Relaxed surfaces of MnMoO4 (C2/m)

Miller indices refer to the conventional cell with roughly a = 10.5 Å, b = 9.5 Å, c = 7.2 Å, beta = 106.3°. A slab's termination, or an adsorbate's site, needn't be the most stable one. Unless it was free, the lattice is the bulk crystal's, which may come from another functional.

A (11-1) slab (16 Mn, 16 Mo and 64 O atoms), relaxed in r2SCAN+U:
96
Lattice="8.9698 0 0 1.2667 14.1451 0 0 0 24.3104" pbc="T T F"
O 9.209 6.654 7.346
O 9.843 13.727 7.346
O 6.698 5.362 7.384
O 7.331 12.434 7.384
O 8.89 3.595 7.494
O 9.524 10.667 7.494
O 3.05 0.036 7.628
O 3.684 7.109 7.628
O 3.419 4.063 7.694
O 4.052 11.136 7.694
Mn 8.675 1.57 7.82
Mn 9.309 8.642 7.82
Mn 3.083 2.067 8.043
Mo 8.288 5.235 7.962
Mn 3.716 9.14 8.043
Mo 8.922 12.307 7.962
Mo 3.576 5.607 8.597
Mo 4.209 12.68 8.597
O 7.048 1.462 9.035
O 7.681 8.534 9.035
O 1.329 1.671 9.159
O 1.962 8.743 9.159
O 4.34 2.086 9.619
O 2.139 5.708 9.622
O 4.974 9.159 9.619
O 2.772 12.781 9.622
O 4.935 5.578 9.705
O 5.569 12.651 9.705
O 8.19 5.345 9.782
O 8.823 12.417 9.782
Mo 5.934 1.902 10.32
Mo 6.567 8.975 10.32
Mo 1.221 1.495 10.97
O 6.453 3.417 10.978
Mo 1.854 8.568 10.971
O 7.087 10.49 10.979
Mn 6.488 5.498 11.072
Mn 7.121 12.571 11.072
Mn 0.842 5.254 11.198
Mn 1.476 12.326 11.198
O 8.857 0.422 11.48
O 9.491 7.494 11.48
O 5.898 0.588 11.608
O 0.901 3.11 11.559
O 6.531 7.66 11.608
O 1.534 10.183 11.559
O 2.676 0.836 11.658
O 3.31 7.909 11.658
O 2.384 5.128 12.652
O 8.132 5.377 12.703
O 3.017 12.201 12.652
O 8.766 12.45 12.703
O 4.16 2.854 12.751
O 5.172 5.543 12.83
O 4.793 9.927 12.751
O 5.806 12.615 12.83
Mn 4.218 0.711 13.112
Mn 4.851 7.783 13.112
Mn 7.542 0.466 13.239
Mn 8.175 7.539 13.239
O 7.577 2.547 13.332
Mo 3.839 4.469 13.34
O 8.21 9.62 13.332
Mo 4.473 11.542 13.34
Mo 8.096 4.062 13.99
Mo 8.73 11.135 13.99
O 5.84 0.62 14.528
O 6.474 7.692 14.528
O 0.125 0.386 14.606
O 0.758 7.459 14.606
O 2.921 0.257 14.688
O 0.72 3.878 14.691
O 3.555 7.329 14.688
O 1.353 10.951 14.691
O 3.731 4.294 15.152
O 4.365 11.366 15.152
O 6.982 4.503 15.275
O 7.616 11.575 15.275
Mo 1.484 0.357 15.714
Mo 2.118 7.43 15.714
Mo 5.742 0.73 16.348
Mn 1.977 3.897 16.267
Mo 6.375 7.802 16.348
Mn 2.611 10.97 16.267
Mn 5.355 4.395 16.49
Mn 5.988 11.467 16.49
O 1.641 1.901 16.616
O 2.275 8.974 16.616
O 2.01 5.928 16.682
O 2.643 13.001 16.682
O 5.14 2.37 16.816
O 5.773 9.442 16.816
O 7.332 0.603 16.926
O 7.966 7.675 16.926
O 5.454 6.383 16.965
O 6.087 13.456 16.965

A (11-1) slab (24 Mn, 24 Mo and 96 O atoms), relaxed in r2SCAN+U:
144
Lattice="8.9698 0 0 1.2667 14.1451 0 0 0 29.7507" pbc="T T F"
O 6.675 5.396 7.398
O 9.18 6.698 7.363
O 7.309 12.469 7.398
O 9.814 13.771 7.363
O 8.876 3.642 7.488
O 9.51 10.715 7.488
O 3.097 0.032 7.66
O 3.408 4.069 7.709
O 3.731 7.104 7.66
O 4.041 11.142 7.709
Mn 8.675 1.619 7.788
Mn 9.308 8.691 7.788
Mo 8.266 5.272 7.977
Mo 8.9 12.344 7.977
Mn 3.128 2.065 8.052
Mn 3.762 9.137 8.052
Mo 3.586 5.603 8.624
Mo 4.219 12.676 8.624
O 7.101 1.568 9.075
O 1.345 1.658 9.095
O 7.734 8.641 9.075
O 1.979 8.73 9.095
O 4.382 2.163 9.64
O 5.015 9.236 9.641
O 4.951 5.539 9.721
O 2.155 5.733 9.66
O 5.585 12.612 9.721
O 2.789 12.805 9.66
O 8.165 5.365 9.797
O 8.798 12.437 9.797
Mo 5.966 1.959 10.356
Mo 6.6 9.032 10.356
Mo 1.226 1.498 10.907
Mo 1.86 8.57 10.907
O 6.475 3.427 11.125
Mn 6.464 5.511 11.128
O 7.109 10.499 11.126
Mn 7.097 12.583 11.128
Mn 0.822 5.259 11.224
Mn 1.455 12.332 11.224
O 0.903 3.119 11.448
O 1.537 10.192 11.447
O 8.869 0.433 11.469
O 9.502 7.506 11.468
O 5.915 0.621 11.615
O 2.696 0.884 11.606
O 6.549 7.693 11.615
O 3.33 7.956 11.606
O 8.077 5.438 12.725
O 8.71 12.51 12.725
O 2.274 5.037 12.766
O 5.037 5.597 12.796
O 2.907 12.11 12.767
O 5.67 12.67 12.796
O 4.163 2.859 12.94
O 4.796 9.932 12.94
Mn 4.224 0.718 13.063
Mn 4.857 7.791 13.063
Mn 7.578 0.558 13.201
Mn 8.212 7.63 13.2
O 7.856 2.606 13.529
Mo 3.782 4.493 13.452
O 8.493 9.678 13.53
Mo 4.415 11.566 13.453
Mo 7.968 4.24 14.121
Mo 8.602 11.313 14.121
O 5.871 0.435 14.496
O 6.505 7.508 14.496
O 2.941 0.314 14.64
O 0.113 0.393 14.624
O 3.576 7.389 14.641
O 0.747 7.463 14.623
O 0.405 4.463 15.126
O 6.546 4.542 15.111
O 1.037 11.539 15.128
O 7.178 11.613 15.109
O 3.616 4.421 15.255
O 4.249 11.493 15.255
Mo 1.519 0.616 15.63
Mo 2.152 7.689 15.629
O 1.631 2.25 16.221
O 2.261 9.323 16.221
Mo 5.705 0.363 16.298
Mo 6.339 7.436 16.298
Mn 1.909 4.299 16.55
Mn 2.542 11.371 16.55
Mn 5.263 4.138 16.688
Mn 5.897 11.21 16.688
O 5.324 1.997 16.811
O 5.958 9.07 16.811
O 5.084 6.332 16.955
O 2.044 6.491 17.026
O 7.847 6.892 16.984
O 5.717 13.404 16.954
O 2.677 13.564 17.026
O 8.48 13.964 16.984
O 6.791 3.973 18.145
O 3.572 4.236 18.136
O 7.424 11.046 18.145
O 4.205 11.308 18.136
O 8.584 1.737 18.303
O 0.618 4.423 18.282
O 9.217 8.81 18.303
O 1.251 11.496 18.282
Mn 9.299 6.67 18.527
Mn 9.932 13.742 18.527
O 3.012 1.43 18.626
Mn 3.657 6.418 18.622
O 3.645 8.502 18.625
Mn 4.29 13.49 18.622
Mo 8.261 3.359 18.843
Mo 8.894 10.431 18.844
Mo 3.521 2.897 19.395
Mo 4.154 9.97 19.394
O 5.169 6.39 20.03
O 1.955 6.564 19.953
O 5.802 13.462 20.03
O 2.589 13.637 19.953
O 5.106 2.693 20.11
O 7.965 6.196 20.091
O 5.739 9.765 20.11
O 8.599 13.269 20.091
O 8.142 3.198 20.656
O 2.386 3.288 20.676
O 8.775 10.271 20.656
O 3.019 10.36 20.675
Mo 6.534 6.326 21.126
Mo 7.168 13.398 21.126
Mn 6.359 2.792 21.699
Mn 6.992 9.864 21.699
Mo 1.854 6.657 21.774
Mo 2.488 13.73 21.774
O 6.079 0.787 22.042
Mn 0.812 3.238 21.963
O 6.713 7.86 22.042
Mn 1.446 10.31 21.963
O 6.39 4.825 22.091
O 7.023 11.897 22.091
O 0.611 1.214 22.263
O 1.244 8.287 22.263
O 0.94 5.231 22.388
O 3.445 6.532 22.353
O 1.573 12.303 22.388
O 4.078 13.605 22.352

A (111) slab (24 Mn, 24 Mo and 96 O atoms), relaxed in r2SCAN+U:
144
Lattice="11.1047 0 0 2.8362 13.9156 0 0 0 27.9416" pbc="T T F"
O 3.071 5.873 7.334
O 4.49 12.831 7.334
O 2.401 2.917 7.455
O 3.82 9.875 7.455
O 6.303 4.305 7.56
O 7.721 11.263 7.56
Mn 2.046 0.906 7.773
Mn 3.464 7.864 7.773
Mo 2.479 4.494 8.304
Mo 3.897 11.452 8.304
O 7.735 2.022 8.483
O 9.153 8.98 8.483
O 0.232 0.916 8.724
O 1.65 7.875 8.723
Mo 7.361 3.77 8.769
O 8.796 4.943 8.805
Mo 8.779 10.728 8.77
O 10.214 11.901 8.805
Mn 7.428 0.073 8.898
O 11.959 4.856 8.896
Mn 8.846 7.031 8.898
O 13.377 11.813 8.895
O 3.589 0.816 9.123
O 5.007 7.774 9.123
O 3.511 4.372 9.72
O 4.929 11.33 9.72
Mo 10.535 0.892 10.282
O 6.516 3.952 10.316
Mn 10.435 4.598 10.323
O 10.383 6.863 10.326
Mo 11.953 7.85 10.282
O 7.934 10.91 10.316
Mn 11.853 11.556 10.323
O 11.801 13.821 10.326
O 6.082 0.265 10.442
O 7.5 7.223 10.442
O 10.114 2.55 10.603
O 11.533 9.508 10.604
Mo 4.352 0.712 10.698
Mo 5.771 7.67 10.698
Mn 4.732 4.314 11.397
Mn 6.15 11.272 11.397
O 0.516 0.252 11.487
O 4.289 2.252 11.499
O 1.934 7.208 11.487
O 5.707 9.21 11.499
O 4.829 6.48 11.652
O 6.247 13.438 11.652
O 11.911 4.256 11.79
O 8.848 4.981 11.817
O 13.329 11.215 11.79
O 10.266 11.939 11.817
Mn 7.607 0.177 12.139
Mn 9.025 7.135 12.139
O 7.89 2.254 12.371
O 9.308 9.212 12.37
Mo 7.833 3.923 12.873
Mo 9.251 10.881 12.873
O 6.091 4.337 13.103
Mn 3.241 6.854 13.122
O 3.366 8.938 13.149
O 7.509 11.296 13.103
Mn 4.659 13.812 13.122
O 1.948 1.98 13.15
Mo 1.683 3.704 13.186
O 3.285 4.605 13.186
Mo 3.101 10.662 13.186
O 4.703 11.563 13.186
O 5.896 0.079 13.313
O 7.314 7.036 13.313
O 9.203 0.088 13.479
O 10.622 7.046 13.479
O 8.544 4.079 14.463
O 9.962 11.037 14.462
O 11.851 4.088 14.628
O 13.269 11.046 14.628
Mo 4.96 0.463 14.756
O 4.694 2.187 14.793
Mn 4.82 4.271 14.82
O 4.776 6.52 14.756
O 1.969 6.787 14.839
Mo 6.378 7.42 14.755
O 6.112 9.145 14.791
Mn 6.238 11.229 14.82
O 6.194 13.478 14.756
O 3.387 13.745 14.839
Mo 9.914 0.244 15.069
Mo 11.332 7.202 15.068
O 9.857 1.913 15.571
O 11.275 8.87 15.571
Mn 10.14 3.99 15.803
Mn 11.559 10.947 15.802
O 10.317 6.143 16.125
O 11.735 13.101 16.125
O 7.254 6.869 16.152
O 8.672 13.825 16.152
O 3.232 4.645 16.29
O 4.65 11.602 16.29
O 2.354 1.915 16.443
O 3.772 8.873 16.443
O 6.126 3.916 16.455
Mn 3.328 6.81 16.545
O 7.545 10.873 16.454
Mn 4.746 13.768 16.545
Mo 2.29 3.455 17.244
Mo 3.708 10.413 17.244
O 7.632 1.617 17.338
O 9.051 8.574 17.339
O 11.665 3.902 17.499
O 13.083 10.86 17.499
O 0.126 0.215 17.626
O 8.782 4.261 17.615
Mn 8.73 6.526 17.619
O 1.544 7.173 17.626
O 10.2 11.219 17.615
Mn 10.148 13.484 17.619
Mo 7.212 3.275 17.66
Mo 8.63 10.232 17.66
O 4.549 6.753 18.222
O 5.967 13.711 18.222
O 3.053 3.351 18.818
O 4.472 10.309 18.818
Mn 10.319 4.094 19.044
O 7.206 6.269 19.046
Mn 11.737 11.051 19.043
O 8.625 13.227 19.046
O 10.37 6.181 19.137
O 11.788 13.139 19.137
Mo 10.387 0.397 19.172
O 6.411 3.25 19.218
Mo 11.805 7.355 19.172
O 7.829 10.208 19.218
O 10.012 2.144 19.458
O 11.43 9.102 19.459
Mo 5.582 6.631 19.637
Mo 7 13.589 19.637
Mn 4.596 3.261 20.169
Mn 6.014 10.219 20.169
O 1.758 6.82 20.382
O 3.176 13.778 20.381
O 4.241 1.25 20.487
O 5.659 8.207 20.487
O 4.989 5.251 20.607
O 6.407 12.209 20.608
